Relaxed crystal structures

VSCl (C2/m), relaxed in r2SCAN:
{"group": "C2/m", "cell": {"a": 12.501, "b": 3.483, "c": 5.914, "beta": 100.11}, "sites": [["V", "4i", 0.2483, 0, 0.2909], ["S", "4i", 0.3681, 0, 0.6287], ["Cl", "4i", 0.1452, 0, 0.879]]}

VSCl (Pmmn), relaxed in r2SCAN:
{"group": "Pmmn", "origin": 2, "cell": {"a": 3.37, "b": 4.886, "c": 7.765}, "sites": [["V", "2b", 0.25, 0.75, 0.133], ["S", "2a", 0.25, 0.25, 0.0878], ["Cl", "2a", 0.25, 0.25, 0.65]]}

ScVCl6 (P-31c), relaxed in r2SCAN:
{"group": "P-31c", "cell": {"a": 6.253, "c": 12.249}, "sites": [["Sc", "2c", "1/3", "2/3", 0.25], ["V", "2a", 0, 0, 0.25], ["Cl", "12i", 0.021, 0.3213, 0.1364]]}
